Relaxed surfaces of K2MoF5 (P212121)

Miller indices refer to the conventional cell with roughly a = 5.8 Å, b = 7.7 Å, c = 11.8 Å. A slab's termination, or an adsorbate's site, needn't be the most stable one. Unless it was free, the lattice is the bulk crystal's, which may come from another functional.

A (011) slab (40 F, 16 K and 8 Mo atoms), relaxed in r2SCAN+U:
64
Lattice="5.7705 0 0 0 14.1149 0 0 0 28.1736" pbc="T T F"
F 1.286 9.591 7.94
K 2.852 2.341 8.163
F 0.247 2.866 8.382
F 4.16 10.115 8.491
F 4.479 0.479 8.932
K 2.933 7.909 8.906
K 2.936 12.338 9.171
Mo 0.087 9.815 9.519
F 2.69 5.131 9.554
K 5.739 5.191 9.636
F 5.549 7.721 9.551
F 1.687 0.642 9.704
F 0.385 11.806 9.735
Mo 5.721 1.622 10.03
F 4.027 2.844 10.481
F 1.781 9.384 10.769
F 1.111 3.067 11.118
F 4.692 9.951 11.294
Mo 2.816 4.271 11.445
F 5.387 0.634 11.767
F 2.77 12.068 11.828
F 4.442 5.386 11.901
F 1.542 5.59 12.288
K 2.746 0.534 12.404
K 0.076 7.771 12.414
Mo 2.922 10.087 12.421
K 5.721 12.232 12.395
F 3.218 8.128 12.893
F 2.972 3.338 13.267
F 1.203 10.101 13.505
K 5.766 3.832 13.626
F 4.099 10.697 13.95
F 1.214 13.557 14.223
K 2.881 6.306 14.546
F 4.088 0.039 14.668
F 0.086 6.8 14.904
F 0.332 2.012 15.281
Mo 0.037 0.052 15.751
K 2.961 2.368 15.758
K 5.631 9.605 15.769
K 2.836 12.023 15.777
F 4.427 4.549 15.885
F 1.557 4.752 16.271
F 5.655 12.186 16.345
F 2.503 9.506 16.406
Mo 5.702 5.868 16.727
F 1.807 0.188 16.878
F 3.998 7.073 17.053
F 4.667 0.755 17.404
F 1.143 7.296 17.689
Mo 2.836 8.517 18.142
F 3.27 12.449 18.438
K 2.855 4.948 18.534
F 4.573 9.496 18.47
F 2.663 2.418 18.621
F 5.577 5.01 18.619
Mo 2.972 0.325 18.653
K 0.051 11.915 19.001
F 1.595 9.659 19.241
K 0.048 2.231 19.267
F 1.274 0.024 19.681
F 3.133 7.272 19.79
K 5.739 7.794 20.008
F 4.17 0.55 20.233

A (011) slab (60 F, 24 K and 12 Mo atoms), relaxed in r2SCAN+U:
96
Lattice="5.7705 0 0 0 14.1149 0 0 0 34.7157" pbc="T T F"
F 1.301 9.582 7.909
K 2.861 2.33 8.162
F 0.258 2.85 8.365
F 4.179 10.12 8.47
F 4.486 0.469 8.949
K 2.952 7.912 8.895
K 2.963 12.339 9.166
F 5.573 7.73 9.54
Mo 0.111 9.824 9.492
F 2.71 5.178 9.603
F 1.696 0.639 9.719
K 5.746 5.192 9.659
F 0.413 11.816 9.706
Mo 5.733 1.629 10.026
F 4.044 2.86 10.457
F 1.81 9.417 10.736
F 1.126 3.077 11.086
F 4.73 9.986 11.269
Mo 2.833 4.262 11.469
F 5.41 0.696 11.804
F 2.79 12.12 11.839
F 4.475 5.337 11.946
K 2.772 0.575 12.425
F 1.551 5.54 12.352
K 0.111 7.759 12.399
Mo 2.956 10.12 12.382
K 0.009 12.276 12.372
F 3.245 8.155 12.818
F 2.957 3.225 13.24
F 1.251 10.184 13.483
K 0.009 3.61 13.601
F 4.14 10.747 13.895
F 1.17 13.713 14.293
K 2.856 6.406 14.565
F 4.072 0.212 14.763
F 0.229 7.033 14.915
F 0.324 2.065 15.639
F 4.538 4.683 15.612
K 2.799 12.042 15.631
K 5.607 9.586 15.723
Mo 5.763 0.068 15.875
K 2.966 2.558 15.857
F 2.471 9.545 16.295
F 5.504 12.171 16.257
F 1.611 4.876 16.351
Mo 5.701 5.969 16.669
F 3.972 7.174 16.957
F 1.712 14.027 17.121
F 4.598 0.523 17.595
F 1.087 7.377 17.759
Mo 2.816 8.581 18.047
F 5.357 5.006 18.421
F 4.496 9.675 18.365
F 2.619 2.379 18.459
Mo 2.878 0.367 18.841
K 0.081 11.993 18.859
K 2.722 4.964 18.992
K 5.684 2.509 19.084
F 1.653 9.867 19.104
F 3.209 12.485 19.077
F 3.114 7.517 19.8
F 1.186 0.224 19.953
K 5.741 8.145 20.151
F 4.055 0.838 20.423
F 1.255 3.804 20.821
K 2.894 10.94 21.115
F 4.137 4.365 21.232
F 0.072 11.325 21.475
F 0.359 6.395 21.898
K 2.894 2.274 22.343
Mo 0.07 4.43 22.334
K 2.996 6.791 22.316
K 5.657 13.975 22.291
F 4.435 9.01 22.364
F 1.589 9.213 22.769
F 5.676 2.429 22.877
F 2.524 13.854 22.912
Mo 5.717 10.288 23.246
F 1.844 4.564 23.447
F 4.011 11.473 23.63
F 4.695 5.133 23.979
F 1.159 11.689 24.259
Mo 2.847 12.921 24.689
F 3.298 2.733 25.009
F 4.581 13.911 24.997
K 2.86 9.358 25.057
F 5.595 9.372 25.112
Mo 2.996 4.726 25.224
F 2.687 6.82 25.176
K 0.077 2.211 25.55
K 0.067 6.638 25.821
F 1.6 14.081 25.766
F 1.294 4.43 26.246
F 3.142 11.7 26.351
K 5.746 12.22 26.553
F 4.186 4.967 26.807

A (001) slab (20 F, 8 K and 4 Mo atoms), relaxed in r2SCAN+U with the first 12 atoms held:
32
Lattice="5.7705 0 0 0 7.8896 0 0 0 26.9927" pbc="T T F"
K 0.013 0.758 11.526
F 4.539 3.038 11.73
F 3.094 0.194 11.751
F 1.645 3.735 11.962
F 5.412 5.555 13.032
K 2.766 5.984 13.361
K 3.004 2.04 13.632
F 0.359 1.61 13.961
F 4.125 7.68 15.031
F 2.677 4.139 15.241
F 1.231 6.983 15.262
K 5.758 4.703 15.466
F 2.633 6.188 8.126
K 0.004 6.281 8.103
F 4.48 0.29 9.229
F 0.261 3.919 9.342
F 1.648 0.843 9.351
K 2.878 3.112 9.616
Mo 2.845 7.21 9.889
F 4.003 5.543 10.478
F 1.095 6.303 10.679
Mo 5.73 4.609 11.255
Mo 0.041 0.664 15.737
F 4.676 2.358 16.313
F 1.767 1.598 16.515
Mo 2.926 3.265 17.104
K 2.893 7.057 17.376
F 4.122 4.788 17.642
F 5.509 7.864 17.65
F 1.29 4.235 17.764
F 3.137 2.243 18.866
K 5.766 2.336 18.89

A (111) slab (60 F, 24 K and 12 Mo atoms), relaxed in r2SCAN+U with the first 39 atoms held:
96
Lattice="9.7747 0 0 3.4066 12.5967 0 0 0 28.6163" pbc="T T F"
K 4.061 9.349 12.108
F 1.032 2.123 12.182
K 10.171 7.241 12.232
K 7.836 11.294 12.181
F 6.595 8.388 12.266
F 3.577 11.9 12.281
K 6.241 5.218 12.355
F 3.763 6.674 12.48
K 3.566 2.712 12.958
F 6.141 2.775 13.351
F 2.717 0.224 13.488
Mo 0.748 0.65 13.692
F 8.989 9.168 13.739
F 8.477 1.205 13.83
F 8.128 6.353 13.856
F 5.866 0.015 13.956
K 9.565 4.176 14.24
F 11.278 6.183 14.34
Mo 7.288 8.202 14.266
K 11.16 10.756 14.267
Mo 3.471 6.633 14.484
F 2.928 8.632 14.517
F 4.049 4.685 14.585
F 6.338 9.962 14.639
F 5.518 7.131 14.765
Mo 6.706 1.64 14.929
F 1.292 2.125 15.042
F 3.863 11.899 15.177
K 7.23 12.141 15.747
F 7.657 3.175 15.867
F 5.005 1.979 15.976
F 7.854 7.943 16.193
K 10.429 7.627 16.435
F 7.4 0.401 16.51
K 4.429 9.572 16.509
K 6.765 5.519 16.559
F 3.188 6.666 16.594
F 9.945 10.178 16.608
K 2.834 3.496 16.683
K 4.083 9.017 8
F 10.138 9.863 7.973
F 3.204 0.996 8.096
F 6.929 8.433 8.122
F 4.5 3.993 8.16
K 9.339 7.17 8.205
K 8.313 11.733 8.455
F 5.963 1.597 8.981
K 7.108 3.958 9.026
F 9.646 4.788 9.17
Mo 4.105 2.359 9.334
F 11.625 7.918 9.333
F 2.882 10.593 9.514
F 9.165 1.952 9.71
F 2.201 3.156 9.733
Mo 10.825 9.771 9.903
K 1.291 0.069 9.959
F 4.887 7.833 10.016
K 3.27 5.706 10.052
F 7.382 6.418 10.139
Mo 6.833 8.378 10.146
F 6.277 10.373 10.127
F 8.914 8.835 10.32
F 9.883 11.491 10.488
F 3.838 0.861 10.749
Mo 10.136 3.482 10.661
F 4.933 3.64 10.773
K 7.19 1.243 11.35
F 8.367 3.797 11.627
F 1.351 4.916 11.723
F 11.333 9.497 11.866
F 9.999 5.125 16.788
K 9.815 1.021 17.352
F 2.688 0.865 17.702
F 12.488 11.135 17.896
Mo 10.5 11.564 18.048
F 5.444 7.747 18.148
F 8.473 12.217 18.131
F 4.703 4.919 18.267
F 5.968 10.803 18.396
F 2.634 8.443 18.509
K 7.816 9.003 18.457
F 0.845 3.083 18.577
Mo 3.751 6.722 18.627
K 6.023 2.496 18.691
F 7.911 4.253 18.702
Mo 9.793 4.893 18.738
F 9.167 6.848 19.032
F 1.938 5.701 19.076
F 7.645 0.496 19.248
Mo 6.735 12.52 19.324
F 10.06 10.169 19.502
K 3.951 10.19 19.951
F 4.248 1.414 20.238
K 10.964 7.977 20.521
F 3.835 7.297 20.577
F 5.352 12.238 20.706

A (120) slab (80 F, 32 K and 16 Mo atoms), relaxed in r2SCAN+U with the first 60 atoms held:
128
Lattice="11.704 0 0 0 13.98 0 0 0 29.8447" pbc="T T F"
F 1.181 0.248 12.202
F 1.16 5.424 12.295
F 10.544 1.839 12.426
F 4.671 7.582 12.438
K 8.642 3.67 12.468
F 3.39 3.305 12.577
K 8.914 10.856 12.602
F 5.73 4.935 12.782
Mo 6.54 6.891 13.003
F 2.462 10.888 12.982
K 10.748 6.863 13.098
K 6.808 13.874 13.113
Mo 11.016 13.952 13.052
F 7.243 8.777 13.235
F 1.391 8.207 13.353
Mo 5.164 3.032 13.537
K 0.956 3.11 13.476
K 4.896 10.121 13.49
F 8.314 6.096 13.607
Mo 0.688 10.093 13.585
F 11.582 12.049 13.806
K 3.062 6.128 13.986
F 9.243 13.679 14.012
K 2.79 13.314 14.12
F 4.692 1.165 14.162
F 10.523 9.402 14.151
F 7.012 11.56 14.293
F 7.033 2.756 14.386
F 10.313 3.835 14.635
F 0.122 0.888 14.794
F 5.974 6.879 15.051
F 4.461 3.933 15.21
F 1.181 5.012 15.459
F 1.16 10.188 15.552
F 10.544 6.603 15.683
K 8.642 8.434 15.725
F 4.671 12.346 15.694
F 3.39 8.069 15.833
K 8.914 1.64 15.859
F 5.73 9.699 16.039
F 2.462 1.672 16.238
Mo 11.016 4.736 16.308
Mo 6.54 11.655 16.26
K 6.808 4.658 16.369
K 10.748 11.627 16.355
F 7.243 13.541 16.492
F 1.391 12.97 16.61
K 4.896 0.905 16.746
K 0.956 7.874 16.732
Mo 0.688 0.876 16.842
Mo 5.164 7.795 16.793
F 8.314 10.86 16.863
F 11.582 2.832 17.063
K 3.062 10.892 17.242
F 9.243 4.462 17.268
F 10.523 0.185 17.407
K 2.79 4.098 17.376
F 4.692 5.929 17.418
F 7.012 2.344 17.55
F 7.033 7.519 17.642
F 10.053 7.915 8.435
F 8.218 1.418 8.456
F 6.189 11.344 8.759
F 5.18 2.703 9.007
F 0.82 9.771 9.138
K 8.403 12.782 9.297
K 8.814 6.028 9.515
F 3.384 12.788 9.499
F 5.949 0.051 9.794
F 9.555 10.516 9.773
Mo 6.854 1.917 9.876
K 10.436 1.98 9.903
F 2.734 5.907 9.894
Mo 10.849 8.953 9.957
F 1.285 3.255 10.056
F 7.657 3.803 10.06
K 7.094 9.312 10.137
K 5.026 4.909 10.252
Mo 5.153 12.154 10.323
Mo 0.901 5.205 10.353
F 0.34 7.225 10.421
K 1.204 12.023 10.473
K 3.347 1.283 10.608
F 10.653 4.61 10.688
K 2.687 8.528 10.84
F 4.584 10.249 10.835
F 6.84 6.762 10.975
F 8.268 1.122 11.118
F 9.365 8.101 11.114
F 6.949 11.754 11.307
F 10.455 13.1 11.286
F 11.668 10.013 11.626
F 5.756 2.242 11.677
F 4.418 13.05 12.043
F 10.271 8.699 17.801
F 11.608 5.526 18.167
F 5.816 11.735 18.219
F 1.097 9.993 18.538
F 4.603 8.648 18.558
F 2.416 6.645 18.726
F 3.513 13.647 18.732
F 0.988 1.005 18.87
F 10.437 11.498 19.01
K 8.54 13.22 19.005
F 4.801 3.156 19.156
K 9.199 6.484 19.236
F 6.193 0.542 19.423
K 7.055 9.725 19.372
Mo 6.753 2.562 19.492
Mo 11.005 9.593 19.521
K 10.878 2.859 19.593
K 1.241 12.436 19.708
F 1.805 3.964 19.785
F 7.136 4.512 19.789
K 4.584 5.786 19.942
Mo 4.997 12.795 19.888
F 8.586 1.86 19.951
Mo 1.002 5.85 19.969
F 0.097 7.716 20.049
F 3.703 11.232 20.072
K 2.961 1.74 20.329
F 9.236 8.959 20.344
K 2.552 8.965 20.547
F 6.673 11.977 20.707
F 11.032 5.065 20.838
F 0.336 10.403 21.086
F 2.366 6.35 21.388
F 4.203 13.834 21.409

A (110) slab (60 F, 24 K and 12 Mo atoms), relaxed in r2SCAN+U with the first 46 atoms held:
96
Lattice="9.7747 0 0 0 11.704 0 0 0 30.2621" pbc="T T F"
K 3.566 6.808 12.095
F 1.503 10.544 12.096
Mo 3.471 11.016 12.064
F 5.518 11.582 12.141
F 6.141 7.012 12.438
F 0.171 3.39 12.727
K 9.565 8.642 12.746
K 4.429 2.79 12.859
F 4.049 9.243 12.878
F 7.854 1.16 13.167
K 0.654 0.956 13.509
F 2.717 4.692 13.508
Mo 0.748 5.164 13.54
F 8.477 5.73 13.463
F 3.188 0.122 14.012
F 5.866 4.671 14.02
F 1.292 7.033 14.249
Mo 6.706 6.54 14.323
K 6.765 10.748 14.404
F 7.657 8.314 14.628
F 0.357 10.313 14.844
K 7.754 3.062 14.996
F 5.583 1.391 15.091
F 5.005 7.243 15.171
K 2.834 8.914 15.267
F 0.456 4.461 15.418
F 2.931 2.462 15.635
Mo 3.882 0.688 15.939
K 3.823 4.896 15.858
F 9.296 1.181 16.013
F 4.722 10.523 16.242
F 7.4 5.974 16.25
Mo 0.065 11.016 16.722
K 0.159 6.808 16.753
F 7.871 10.544 16.754
F 2.111 11.582 16.799
F 2.734 7.012 17.095
F 6.539 3.39 17.384
K 6.159 8.642 17.404
K 1.023 2.79 17.516
F 0.643 9.243 17.536
F 4.447 1.16 17.824
F 5.07 5.73 18.121
K 7.022 0.956 18.167
F 9.085 4.692 18.166
Mo 7.117 5.164 18.198
F 0.496 8.141 8.176
F 3.129 3.212 8.399
K 3.111 8.561 8.487
F 5.806 4.015 8.681
Mo 4.07 4.931 8.903
F 2.264 6.002 8.859
K 4.803 1.415 9.239
F 9.267 5.114 9.225
F 4.88 6.788 9.373
F 6.813 11.44 9.492
Mo 0.504 6.805 9.722
K 0.049 10.328 9.83
F 3.845 10.373 10.14
K 1.091 3.115 10.274
F 8.6 7.672 10.493
F 9.201 1.076 10.567
F 1.687 8.264 10.567
K 6.212 8.928 10.675
F 3.784 4.507 10.802
K 7.241 4.935 10.852
F 6.415 2.394 11.029
Mo 7.356 0.579 11.3
F 2.985 1.183 11.293
F 0.932 5.758 11.513
F 8.07 10.403 11.768
F 2.518 4.551 18.495
F 9.656 11.61 18.749
Mo 3.232 6.431 18.962
F 7.603 7.035 18.969
F 4.173 8.246 19.233
K 3.347 10.787 19.411
F 6.804 10.359 19.461
K 4.376 3.076 19.587
F 8.901 2.412 19.695
F 1.387 6.929 19.696
F 1.988 1.82 19.769
K 9.497 8.967 19.988
F 6.743 4.521 20.122
K 0.764 4.476 20.433
Mo 0.31 0.953 20.54
F 3.775 5.588 20.77
F 5.708 0.936 20.89
K 5.785 7.267 21.024
F 1.321 10.966 21.038
F 8.324 0.15 21.403
Mo 6.518 10.783 21.359
F 4.782 9.867 21.581
K 7.477 2.71 21.775
F 7.459 9.064 21.864
F 0.317 2.289 22.086

A (100) slab (40 F, 16 K and 8 Mo atoms), relaxed in r2SCAN+U:
64
Lattice="7.8896 0 0 0 11.704 0 0 0 26.6962" pbc="T T F"
F 5.926 5.426 7.69
F 3.184 7.218 7.886
F 2.182 11.667 8.168
K 0.556 6.834 8.733
F 5.917 8.115 8.806
F 7.674 1.349 8.947
K 3.924 9.794 8.945
Mo 4.714 6.458 8.97
K 5.834 3.182 9.091
Mo 0.502 11.145 9.157
K 2.057 2.657 9.31
F 3.678 4.669 9.323
F 1.237 9.28 9.484
F 6.626 10.662 9.998
F 4.192 1.412 10.271
F 6.251 5.824 10.306
F 0.843 4.654 10.564
F 3.763 7.422 10.572
F 1.476 0.14 10.794
F 4.029 10.466 11.629
F 6.324 3.329 11.708
K 5.995 8.611 11.685
K 6.935 0.868 11.831
Mo 3.248 0.654 11.901
K 3.165 4.965 11.871
Mo 7.295 5.107 11.946
K 2.016 8.841 12.104
F 2.377 2.469 12.201
F 0.24 6.976 12.189
F 4.772 1.098 13.14
F 5.635 5.656 13.139
F 7.529 10.297 13.066
F 0.356 4.444 13.627
F 3.114 6.949 13.552
F 2.25 11.509 13.554
F 7.645 1.124 14.505
F 5.507 8.322 14.491
K 5.868 2.989 14.592
Mo 0.589 10.958 14.748
Mo 4.637 6.506 14.791
K 4.721 10.818 14.824
K 0.954 6.719 14.866
K 1.89 2.759 15.011
F 1.56 9.181 14.984
F 3.856 4.615 15.065
F 6.409 5.993 15.899
F 4.121 1.568 16.12
F 7.042 10.504 16.129
F 3.692 7.265 16.42
F 1.633 11.674 16.389
F 1.258 4.808 16.696
F 6.647 3.427 17.21
K 5.828 8.509 17.386
F 4.206 10.52 17.371
Mo 7.382 5.292 17.537
K 2.05 9.034 17.604
Mo 3.171 0.605 17.723
F 0.21 7.201 17.745
K 3.961 3.941 17.751
F 1.969 2.262 17.887
K 7.331 0.983 17.965
F 5.702 5.816 18.524
F 4.702 1.365 18.805
F 1.959 11.279 19.004

A (101) slab (40 F, 16 K and 8 Mo atoms), relaxed in r2SCAN+U with the first 26 atoms held:
64
Lattice="7.8896 0 0 0 13.0492 0 0 0 25.8181" pbc="T T F"
F 1.61 5.579 10.848
F 3.735 3.217 11.118
K 3.187 0.558 11.204
K 4.703 7.094 11.181
Mo 7.227 0.823 11.272
Mo 0.663 7.309 11.349
F 7.696 9.097 11.951
F 6.983 6.361 12.206
F 0.194 2.388 12.324
F 0.21 12.495 12.475
F 5.529 0.824 12.55
K 5.984 3.976 12.742
K 5.85 10.744 12.862
K 1.905 10.396 12.956
K 2.04 4.115 13.076
F 1.584 7.267 13.268
F 4.154 8.645 13.343
F 4.139 5.703 13.494
F 3.038 1.73 13.612
F 3.751 12.043 13.867
Mo 4.608 0.782 14.469
Mo 3.282 7.268 14.546
K 0.758 0.997 14.637
K 7.132 7.533 14.614
F 7.68 4.874 14.7
F 5.555 2.512 14.97
K 2.208 12.567 8.115
K 2.042 6.905 8.173
F 1.664 9.836 8.156
F 4.302 11.084 8.206
F 3.054 4.434 8.43
F 4.177 8.123 8.515
F 3.472 1.711 8.735
Mo 4.525 3.363 9.316
K 6.978 10.028 9.283
Mo 3.337 9.772 9.395
F 7.761 7.436 9.496
K 0.834 3.51 9.645
F 5.667 4.923 9.847
F 0.88 0.951 9.933
F 6.217 2.293 10.044
F 6.337 12.349 10.321
F 2.44 11.329 10.419
F 2.35 8.315 10.618
F 4.894 9.667 10.716
F 0.949 11.473 15.102
F 6.295 12.826 15.2
F 6.385 9.811 15.399
F 2.392 8.791 15.497
F 2.273 5.798 15.774
F 4.825 7.14 15.885
F 1.722 3.168 15.971
K 4.779 4.581 16.173
F 3.816 0.655 16.322
Mo 7.282 11.368 16.423
Mo 0.58 4.728 16.502
K 3.033 11.113 16.535
F 7.417 6.38 17.084
F 0.233 13.017 17.303
F 6.999 3.657 17.388
K 5.987 1.186 17.645
F 0.357 10.056 17.612
K 6.153 8.573 17.703
F 5.609 11.304 17.662

A (121) slab (80 F, 32 K and 16 Mo atoms), relaxed in r2SCAN+U with the first 66 atoms held:
128
Lattice="13.0492 0 0 -5.1035 13.0151 0 0 0 30.8906" pbc="T T F"
F 7.425 1.914 12.132
F 0.824 5.624 12.255
K 3.976 5.501 12.734
K 10.744 5.678 12.7
Mo 0.782 7.709 12.685
K -1.994 10.09 12.713
F 4.715 12.703 12.69
Mo 0.823 3.579 12.83
K 7.844 12.26 12.756
K 3.549 1.278 12.863
K 1.563 12.274 12.936
F 0.666 9.689 13.098
F 6.361 4.47 13.203
F 0.925 1.614 13.306
F 9.097 3.834 13.615
F 2.512 7.533 13.742
F 7.166 8.636 13.698
Mo 7.309 2.837 13.932
K 4.542 9.153 13.905
F 2.388 3.897 14.15
F -0.822 12.095 14.055
F -0.554 4.007 14.254
F 5.579 1.864 14.381
F -0.233 7.298 14.507
F 9.87 7.42 14.568
F 11.271 1.098 14.709
F 8.324 1.189 14.811
K 7.533 6.295 14.781
F 6.093 11.204 14.78
F -3.558 11.866 14.777
Mo 4.716 12.69 14.815
F 3.151 11.334 14.859
F 4.874 6.031 15.269
F -1.728 9.741 15.393
F 7.267 3.804 15.828
K 8.193 9.795 15.837
Mo -1.77 11.825 15.823
K 0.558 1.191 15.851
K 10.396 3.361 15.894
K 1.425 9.618 15.871
K 0.997 5.394 16
Mo -1.729 7.695 15.968
K 4.115 3.375 16.073
F 3.217 0.79 16.235
F 3.809 8.586 16.34
F -1.627 5.73 16.444
F 6.546 7.95 16.752
F 4.614 12.752 16.836
F -0.04 11.649 16.88
K 7.094 0.254 17.043
Mo 4.758 6.953 17.069
F 1.73 3.196 17.192
F -0.163 8.013 17.287
F -3.106 8.123 17.391
F 3.028 5.98 17.519
F -2.785 11.414 17.644
F 7.318 11.537 17.705
F 8.719 5.214 17.846
F 8.645 2.306 17.917
F -1.006 2.967 17.914
F 5.772 5.306 17.948
K 4.981 10.411 17.918
F 5.703 2.435 17.996
Mo 7.268 3.791 17.952
F 2.322 10.147 18.406
F 0.824 0.842 18.53
F 1.956 3.776 8.502
F -0.093 12.163 8.502
F -3.337 12.401 8.462
F 5.324 3.697 8.643
F 5.141 10.795 9.02
K 8.003 10.636 9.165
F 3.522 1.495 9.39
K 6.377 1.277 9.648
K 0.652 1.504 9.573
Mo 3.616 3.547 9.707
K 0.941 5.763 9.67
F 7.004 8.215 9.654
Mo -1.716 12.422 9.72
K 4.273 8.389 9.859
F 8.912 0.377 10.068
F 3.623 5.579 10.078
K 0.79 10.256 10.053
F -1.767 10.438 10.093
F 6.611 12.881 10.505
K 6.588 5.18 10.603
Mo 4.852 11.788 10.74
F 1.73 7.949 10.866
F 3.137 10.717 11.104
F -0.182 12.587 11.137
F 2.101 3.248 11.201
F 4.912 3.187 11.232
F -3.143 12.821 11.181
F -0.701 3.405 11.43
F 8.691 9.875 11.598
F 5.912 10.152 11.605
F -0.985 7.719 11.673
Mo 7.229 8.445 11.688
K 10.125 2.059 11.808
F 8.357 6.736 11.815
F 5.514 7.284 11.84
K 3.905 0.81 18.949
Mo 0.827 2.941 18.919
K -2.064 5.348 18.873
F 4.447 7.84 18.94
K 10.568 0.726 19.01
K 7.897 7.654 18.951
Mo -4.26 11.826 19.132
K -1.238 10.056 19.169
F 0.471 4.865 19.392
K 1.84 7.338 19.489
F 0.577 12.163 19.653
F 3.466 12.335 19.665
F 9.059 9.909 19.783
F 2.562 2.897 19.92
F 7.236 3.84 19.944
F 6.304 9.533 20.068
Mo 2.083 10.942 20.19
F -2.664 12.204 20.326
K 4.834 4.659 20.474
F 7.391 12.432 20.476
F 0.738 9.47 20.649
F 6.389 6.732 20.784
Mo 5.012 8.203 20.967
F 3.564 9.745 20.986
F 3.594 6.766 21.379
K 7.561 10.398 22.051
F 5.732 8.798 22.746
